Relaxed structures: amorphous Ti58Si33Nb9 oxide

A learned potential made each cell by melting and quenching, and DFT then relaxed it at 0 K.

A cell of the glass, with its volume free (Nb2O65Si11Ti19), relaxed in r2SCAN+rVV10:
97
Lattice="10.8644 0 0 0 10.8644 0 0 0 10.8644" pbc="T T T"
O 8.14 10.676 0.11
O 1.437 2.877 0.217
Ti 9.769 6.506 0.361
Ti 2.459 7.38 0.43
Si 6.848 9.7 0.391
O 8.373 5.185 0.511
O 3.065 5.694 0.463
O 1.782 10.177 0.539
O 3.932 8.477 0.62
Ti 5.385 2.131 0.725
O 7.335 2.544 0.694
O 4.932 3.881 0.831
Ti 3.762 10.249 0.83
O 5.607 10.687 0.775
O 3.526 1.473 0.912
O 0.609 7.504 0.918
Ti 8.778 1.2 1.426
Si 2.303 2.376 1.492
O 9.855 2.792 1.512
O 0.07 4.996 1.462
O 10.186 0.062 1.637
Si 3.828 4.774 1.577
O 7.094 8.641 1.579
Ti 0.996 10.591 2.146
O 9.421 7.323 2.229
O 2.796 3.722 2.276
O 1.456 1.465 2.519
O 2.417 7.313 2.531
O 5.459 1.836 2.582
O 4.502 5.735 2.684
Si 8.021 8.022 2.745
O 3.273 10.209 2.652
Ti 0.463 7.468 2.774
O 7.876 0.831 2.914
Ti 10.372 4.082 2.899
O 0.6 9.201 3.337
O 7.207 6.8 3.438
Si 3.662 6.847 3.509
O 8.818 4.634 3.58
O 0.422 5.931 3.806
O 4.551 8.151 3.83
O 8.474 9.179 3.756
Ti 6.25 1.17 3.984
Si 3.954 9.655 4.045
O 10.051 1.446 4.162
O 0.621 3.585 4.428
Si 7.98 5.768 4.416
O 5.174 10.621 4.489
Ti 9.104 10.7 4.528
O 3.027 6.126 4.817
O 2.771 9.53 5.129
Si 0.233 2.164 5.175
O 6.079 2.515 5.178
Ti 1.476 5.353 5.32
O 8.971 6.697 5.313
O 6.958 4.983 5.354
O 7.614 0.322 5.464
O 1.49 1.188 5.487
O 10.355 10.077 5.685
Ti 1.318 10.296 5.907
Si 6.565 3.663 6.19
O 0.715 6.627 6.397
O 10.333 2.483 6.56
O 2.003 4.11 6.592
Ti 9.854 6.779 6.871
O 6.192 8.832 6.927
Ti 6.656 10.559 6.951
O 5.276 4.17 7.07
O 7.727 3.128 7.183
O 5.14 0.482 7.544
O 9.513 5.132 7.515
O 1.677 10.047 7.622
Ti 9.445 3.399 7.838
O 9.417 8.291 7.841
O 2.92 1.767 8.244
Ti 2.146 3.407 8.223
O 6.807 6.316 8.173
O 7.976 10.659 8.18
Ti 5.991 7.823 8.448
Nb 5.182 5.066 8.696
Si 4.209 0.946 8.786
O 0.408 3.366 8.849
O 4.487 6.872 8.839
O 3.46 4.371 9.06
Nb 9.085 9.489 9.25
Ti 1.713 9.799 9.403
O 10.699 10.278 9.515
O 1.939 8.074 9.621
O 3.561 10.523 9.623
O 6.511 4.252 9.74
O 5.169 1.785 9.777
O 9.027 3.241 9.781
O 6.673 8.91 9.838
O 10.686 5.564 10.002
O 9.096 7.989 10.438
Ti 10.76 3.819 10.712
Si 7.774 3.865 10.669

A cell of the glass, with its volume free (Nb4O66Si10Ti18), relaxed in r2SCAN+rVV10:
98
Lattice="10.6718 0 0 0 10.6718 0 0 0 10.6718" pbc="T T T"
O 1.127 1.69 0.012
O 7.149 3.153 0.056
O 2.696 6.246 0.102
O 0.303 8.959 0.129
Ti 1.571 10.526 0.541
O 2.868 9.098 0.556
Ti 4.603 9.919 0.577
O 4.271 3.933 0.656
O 6.511 5.944 0.676
Ti 1.423 7.611 0.727
Nb 7.572 1.441 0.907
O 5.593 8.393 0.926
Ti 9.183 9.39 0.924
O 0.144 6.379 0.997
O 0.997 3.938 1.194
Si 10.317 4.87 1.203
O 9.252 2.212 1.408
Ti 2.928 4.819 1.416
O 0.03 0.125 1.621
Ti 0.357 1.995 1.821
O 7.706 10.3 1.817
O 2.316 0.905 2.145
Nb 6.004 6.953 2.144
O 4.548 10.515 2.233
O 4.262 6.176 2.289
O 6.585 1.742 2.392
O 9.557 8.553 2.436
O 1.462 7.931 2.52
O 9.477 4.696 2.586
O 7.721 6.574 2.931
O 2.538 4.669 3.167
Ti 6.474 0.053 3.325
Si 3.426 0.593 3.383
Si 0.098 8.081 3.401
O 0.403 2.527 3.551
O 6.166 8.818 3.596
O 5.202 3.879 3.663
Si 8.915 5.763 3.665
O 10.191 6.723 4.073
O 4.927 0.926 4.2
O 2.904 2.042 4.323
Nb 3.808 5.593 4.31
O 2.828 10.034 4.29
O 5.604 6.559 4.409
O 7.595 0.413 4.643
O 0.32 9.145 4.561
Si 1.337 2.232 4.82
Ti 4.798 2.783 4.867
O 2.827 6.836 4.982
Si 6.235 7.958 4.989
O 8.515 5.313 5.189
Si 1.516 9.977 5.23
O 0.929 0.798 5.428
O 7.766 7.88 5.528
O 3.786 4.194 5.809
Ti 7.708 1.657 5.99
O 6.256 2.65 5.994
O 9.246 2.637 6.04
O 1.228 3.301 6.051
O 5.303 8.498 6.18
Ti 8.895 6.728 6.35
O 1.789 9.396 6.713
O 10.642 7.404 6.761
Ti 10.325 3.213 7.373
Ti 2.758 3.781 7.394
O 2.162 5.71 7.417
O 7.682 0.695 7.536
O 10.198 5.12 7.586
Si 0.667 6.27 7.695
Si 4.976 8.91 7.7
O 4.809 10.504 7.795
O 3.231 2.026 7.869
O 0.106 1.394 7.957
O 8.157 6.915 8.005
O 9.77 9.583 8.063
Ti 0.79 9.013 8.157
O 3.68 8.081 8.267
Ti 9.16 0.555 8.533
O 1.282 3.432 8.577
O 8.93 2.857 8.737
O 3.783 4.551 8.745
O 6.199 8.541 8.725
O 5.531 2.824 8.895
Ti 4.813 1.174 9.034
Ti 1.724 1.591 8.969
Ti 3.314 6.417 8.96
O 1.102 7.235 8.982
O 7.199 4.974 9.111
O 1.499 10.356 9.184
O 5.146 6.288 9.37
Nb 7.07 7.073 9.54
Si 8.242 3.902 9.753
Ti 5.41 4.348 9.874
O 3.468 0.727 10.203
O 8.779 0.269 10.287
O 5.943 0.494 10.454
O 9.375 4.65 10.588
O 8.244 8.054 10.633

A cell of the glass, with its volume free (Nb2O65Si11Ti19), relaxed in r2SCAN+rVV10:
97
Lattice="10.9234 0 0 0 10.9234 0 0 0 10.9234" pbc="T T T"
Ti 3.513 8.05 0.085
Si 3.48 1.134 0.168
O 1.89 7.223 0.188
Ti 6.079 2.365 0.33
Ti 0.448 1.761 0.507
O 10.279 3.198 0.644
O 4.982 0.896 0.706
O 7.599 1.473 0.825
O 7.056 7.484 0.781
O 8.679 9.858 0.872
O 3.341 9.534 1.015
O 2.215 1.196 1.206
Ti 9.711 4.81 1.158
O 7.885 5.11 1.218
Nb 6.127 5.889 1.242
O 4.544 7.426 1.447
O 5.649 3.724 1.478
Si 8.433 0.333 1.62
O 9.942 0.933 1.951
O 10.632 5.279 2.647
Ti 4.302 9.048 2.559
O 0.771 2.362 2.799
O 6.014 9.397 2.827
O 3.791 2.525 2.982
O 5.343 5.694 3.007
O 7.893 0.124 3.137
Si 10.177 1.981 3.209
O 9.022 3.12 3.171
Ti 2.394 1.463 3.336
O 3.441 10.652 3.31
Ti 5.009 3.846 3.353
O 6.575 3.383 4.021
Si 7.032 9.955 3.968
O 3.753 8.135 4.106
Si 10.179 5.573 4.175
O 8.569 5.28 4.346
Si 8.094 3.726 4.411
O 10.33 7.16 4.407
O 1.361 0.172 4.583
O 7.838 8.704 4.587
O 9.967 1.373 4.656
O 3.901 4.62 4.844
Ti 2.676 9.824 4.858
O 2.245 2.442 5.018
Ti 4.241 6.459 5.053
O 0.105 4.669 5.244
O 6.256 10.727 5.164
Ti 9.344 8.171 5.513
O 10.095 9.789 5.47
O 1.607 8.596 5.588
O 5.905 6.447 5.739
O 4.823 2.262 5.807
Ti 10.806 0.419 5.918
O 8.299 3.221 5.91
Ti 3.279 3.209 6.152
O 3.567 10.702 6.169
O 3.176 6.713 6.45
Ti 5.437 0.713 6.48
Si 0.236 4.041 6.768
O 8.348 6.976 6.823
O 10.783 2.472 6.915
O 10.644 7.799 7.005
Si 6.74 6.794 7.085
Ti 1.724 7.703 7.159
Ti 8.411 2.048 7.328
O 1.819 4.126 7.255
O 9.41 0.495 7.358
O 6.76 1.379 7.5
O 0.978 0.229 7.593
O 6.198 8.242 7.55
O 10.168 4.928 7.721
O 3.131 1.911 7.768
Nb 2.811 0 8.045
O 2.44 8.986 8.139
O 4.933 10.506 8.119
O 6.564 5.604 8.186
Ti 9.878 6.684 8.199
O 4.237 4.305 8.333
Ti 10.6 1.368 8.75
O 0.889 6.734 8.744
Si 5.625 9.173 8.739
O 9.13 2.437 8.94
Ti 2.686 3.463 9.102
Si 5.6 4.681 9.131
O 8.984 7.633 9.498
O 4.575 8.277 9.564
O 1.087 2.362 9.667
O 6.342 3.344 9.708
O 6.849 9.601 9.705
O 2.98 0.152 9.892
O 2.048 4.811 10.123
Si 1.122 6.122 10.242
O 10.564 0.533 10.387
O 3.695 2.622 10.42
O 5.291 5.582 10.487
Ti 7.999 8.615 10.67
O 10.544 5.804 10.786

A cell of the glass, with its volume free (Nb4O68Si10Ti19), relaxed in r2SCAN+rVV10:
101
Lattice="10.8664 0 0 0 10.8664 0 0 0 10.8664" pbc="T T T"
O 3.855 9.274 0.348
Ti 9.62 2.063 0.396
Si 5.461 6.33 0.356
O 5.328 2.979 0.489
O 6.634 5.268 0.603
O 6.13 7.8 0.646
Ti 8.421 5.076 0.677
O 1.023 9.886 0.827
O 4.127 6.012 1.202
Ti 7.756 8.427 1.16
Ti 2.971 10.603 1.155
O 9.672 3.769 1.501
O 8.637 6.841 1.486
O 7.183 10.4 1.499
O 9.658 9.343 1.641
O 4.522 0.754 1.746
O 9.75 1.144 2.01
Ti 4.859 2.816 2.232
Si 5.974 0.248 2.372
O 3.337 3.738 2.462
O 6.66 1.739 2.607
Ti 0.743 9.228 2.612
O 2.321 10.062 2.845
Ti 8.899 10.681 2.808
O 5.703 4.378 2.879
O 0.939 7.482 2.851
Nb 4.177 5.434 3.047
Si 9.581 3.947 3.139
O 8.377 5.059 3.114
O 5.046 7.267 3.142
O 7.636 8.5 3.168
O 0.142 4.597 3.506
O 5.48 10.076 3.502
Ti 8.411 6.815 3.617
O 8.945 2.748 4.001
O 10.428 9.995 3.995
O 7.859 0.242 4.216
O 2.614 5.786 4.186
Ti 0.803 6.16 4.204
Ti 5.845 8.418 4.179
O 5.082 2.332 4.273
Ti 7.132 2.431 4.437
O 9.867 7.017 4.574
O 7.021 6.745 4.92
O 4.747 5.536 5.105
O 7.002 4.074 5.242
O 4.354 8.258 5.428
O 2.676 2.145 5.558
Si 6.279 5.448 5.64
Si 10.601 10.184 5.657
O 1.455 7.173 5.766
O 1.169 0.009 5.919
Ti 4.437 1.962 5.904
O 10.805 5.174 6.032
Ti 3.227 6.651 6.01
O 6.525 9.376 6.042
O 9.48 0.365 6.127
O 6.764 1.588 6.089
Ti 7.706 0.053 6.153
O 0.201 2.491 6.265
Si 1.482 1.521 6.435
O 4.327 0.179 6.458
O 10.335 8.828 6.466
Ti 10.42 7 6.718
Si 10.603 3.869 6.965
Nb 4.836 9.384 6.993
O 4.657 3.141 7.228
O 3.289 5.437 7.289
O 6.243 5.571 7.263
O 8.76 6.468 7.335
O 9.054 3.798 7.508
O 3.81 7.824 7.661
O 1.95 1.38 8.007
O 7.876 10.56 7.992
O 0.737 3.986 8.246
Ti 7.96 5.086 8.175
O 0.474 6.745 8.238
Ti 4.528 4.521 8.358
O 3.196 9.924 8.628
O 5.688 9.292 8.83
Si 2.099 0.176 9.083
O 6.342 3.905 9.096
O 0.63 10.292 9.198
O 3.286 3.922 9.548
Ti 7.192 10.422 9.536
Nb 3.92 8.241 9.592
O 4.91 6.477 9.675
O 6.401 1.188 9.783
Ti 1.464 3.789 9.826
O 8.74 5.433 9.844
Si 0.801 6.8 9.798
O 2.277 7.505 9.958
Si 6.482 2.749 10.245
O 8.294 9.007 10.32
O 9.181 0.455 10.356
O 10.578 7.817 10.417
O 2.564 0.763 10.529
Nb 10.309 9.691 10.547
O 0.348 2.484 10.576
O 0.904 5.375 10.553
O 8.002 2.992 10.83

A cell of the glass, with its volume free (Nb2O65Si11Ti19), relaxed in r2SCAN+rVV10:
97
Lattice="10.8819 0 0 0 10.8819 0 0 0 10.8819" pbc="T T T"
O 10.061 0.861 0.188
O 4.806 0.994 0.205
O 1.501 2.441 0.229
O 9.834 3.529 0.18
O 8.56 6.159 0.192
O 4.752 8.768 0.211
O 3.802 6.152 0.449
O 0.585 5.361 0.483
Ti 8.01 7.925 0.531
O 9.725 8.586 0.61
Si 0.396 8.961 0.783
Ti 5.466 5.579 0.859
O 1.432 7.76 0.974
Ti 8.831 2.145 1.07
Ti 9.521 5.128 1.232
Ti 0.92 1.081 1.272
O 6.433 7.105 1.314
O 2.6 0.586 1.727
Si 4.185 0.852 1.677
O 7.247 9.395 1.822
Ti 5.362 8.763 1.959
O 8.342 3.779 2.1
O 0.543 9.978 2.078
O 7.827 1.2 2.416
O 10.679 1.89 2.387
O 4.865 10.451 2.407
O 4.485 2.22 2.496
O 5.225 4.992 2.541
O 9.979 6.338 2.527
Si 7.775 10.527 2.913
O 9.235 10.058 3.319
O 0.588 4.194 3.36
O 4.695 7.838 3.412
O 2.596 6.25 3.462
Nb 0.688 6.04 3.562
Si 10.789 9.927 3.61
Ti 7.668 3.115 3.823
Ti 4.303 5.808 3.903
O 2.253 2.115 4.193
Ti 0.348 2.554 4.222
O 0.204 8.445 4.211
O 6.872 10.391 4.227
Ti 4.275 2.55 4.269
O 0.464 0.33 4.433
O 2.761 9.705 4.395
O 9.163 2.643 4.525
O 6.197 2.161 4.627
O 7.302 4.779 4.59
O 4.05 4.236 4.817
Ti 2.316 0.412 5.084
O 0.218 6.168 5.249
Ti 3.861 8.485 5.224
O 4.135 1.063 5.418
O 8.48 7.109 5.41
Ti 5.927 0.295 5.529
O 4.712 6.663 5.609
Si 7.914 5.651 5.81
Ti 10.113 7.872 5.785
O 0.372 3.065 5.932
O 5.024 9.55 5.946
O 9.469 9.546 6.099
O 9.184 4.854 6.414
O 2.701 7.985 6.616
O 1.898 0.398 6.826
O 7.012 0.31 6.935
O 9.546 1.404 6.939
O 6.862 5.801 7.053
Nb 9.783 3.295 7.209
O 1.94 5.53 7.239
Ti 8.764 10.753 7.216
Ti 5.181 6.286 7.35
O 0.159 7.621 7.347
Si 1.694 7.131 7.55
O 2.445 2.864 7.794
O 4.331 4.79 7.94
Si 2.046 1.321 8.131
Si 2.754 4.425 8.108
O 8.065 3.269 8.229
O 10.812 3.877 8.616
O 5.108 7.602 8.623
O 5.457 2.015 8.789
O 0.599 1.194 8.883
O 9.403 10.33 8.899
O 5.397 10.247 9.048
O 3.159 0.7 9.099
O 2.039 7.303 9.154
Si 4.716 0.762 9.496
Ti 6.787 3.072 9.451
Si 10.597 0.109 9.713
O 2.299 4.676 9.669
Si 5.557 8.766 9.665
O 7.166 8.508 9.956
Ti 0.664 3.808 10.318
O 0.801 9.979 10.433
O 6.158 4.496 10.465
O 7.585 2.016 10.7
Ti 2.124 6.429 10.723

A cell of the glass, with its volume free (Nb4O70Si11Ti19), relaxed in r2SCAN+rVV10:
104
Lattice="10.9498 0 0 0 10.9498 0 0 0 10.9498" pbc="T T T"
O 9.587 3.791 0.224
O 10.937 1.24 0.415
Ti 10.719 10.376 0.361
Si 7.024 1.961 0.518
O 9.107 10.107 1.127
O 8.411 1.743 1.297
O 3.254 4.375 1.305
O 1.573 6.984 1.313
O 7.059 5.359 1.413
Ti 10.342 2.479 1.548
O 5.848 2.103 1.647
O 2.937 10.584 1.579
O 0.535 4.152 1.67
Ti 2.019 8.998 1.744
Ti 6.044 7.386 1.808
Ti 0.261 5.947 2.115
O 0.54 9.843 2.071
O 4.873 8.782 2.165
O 1.56 2.117 2.295
O 9.355 6.045 2.532
O 7.5 8.056 2.519
O 6.664 10.73 2.621
Ti 8.585 10.888 2.664
Ti 2.221 3.793 2.798
O 5.018 6.21 2.767
Ti 2.713 0.817 2.931
O 9.983 1.242 3.081
Ti 7.868 4.802 3.066
Si 5.444 9.827 3.238
Ti 5.851 1.639 3.398
O 3.815 2.408 3.442
O 9.241 3.527 3.38
O 0.009 7.58 3.372
O 1.31 5.369 3.538
O 2.448 8.435 3.528
O 4.515 0.174 3.585
Nb 8.972 7.613 3.774
O 6.355 3.876 3.85
O 9.071 9.561 3.882
O 7.69 1.412 3.972
O 7.514 6.108 4.232
O 3.508 4.702 4.327
Ti 5.165 5.435 4.342
O 1.7 0.328 4.351
Si 9.096 2.186 4.379
Si 1.219 7.982 4.43
O 5.81 9.186 4.668
O 1.799 3.182 4.779
Ti 3.68 2.948 5.323
Ti 0.307 0.058 5.418
O 5.513 1.929 5.367
O 0.534 9.09 5.424
O 10.009 1.397 5.483
Ti 1.416 4.894 5.478
O 4.792 6.79 5.528
O 9.515 7.198 5.487
O 1.332 6.881 5.649
O 8.329 3.158 5.718
O 10.647 4.647 5.797
Ti 5.368 8.293 6.172
O 4.929 4.171 6.252
Nb 6.496 3.166 6.428
O 7.19 7.936 6.592
O 3.165 1.865 6.686
Ti 10.748 7.757 6.817
Ti 9.197 4.554 6.89
O 0.995 0.324 7.02
O 3.958 9.194 6.99
O 7.324 5.006 7.095
O 2.162 4.584 7.167
O 9.801 9.245 7.209
Si 2.112 1.226 7.742
O 9.471 6.311 7.812
O 6.52 2.13 7.993
Nb 7.563 6.902 8.054
O 8.06 0.015 8.196
O 5.58 6.986 8.282
O 9.544 3.722 8.388
O 0.813 7.561 8.403
Si 4.02 10.003 8.396
O 5.503 10.649 8.371
O 1.356 2.424 8.526
Si 1.844 3.965 8.64
Si 9.026 9.721 8.556
O 2.933 0.207 8.697
Si 6.704 0.682 8.757
O 8.155 8.414 9.051
O 0.801 4.931 9.458
O 3.19 3.857 9.571
O 3.893 8.902 9.591
O 10.141 10.139 9.607
O 7.814 5.621 9.807
Ti 4.717 7.317 9.805
Ti 9.783 4.87 9.862
Nb 1.111 7.14 10.21
O 3.047 6.343 10.278
O 6.732 0.816 10.363
O 5.199 5.235 10.521
O 6.939 3.321 10.602
Si 3.617 4.826 10.778
Si 6.791 4.887 10.839
O 10.425 6.51 10.849
O 1.239 8.951 10.776
O 6.021 7.641 10.941
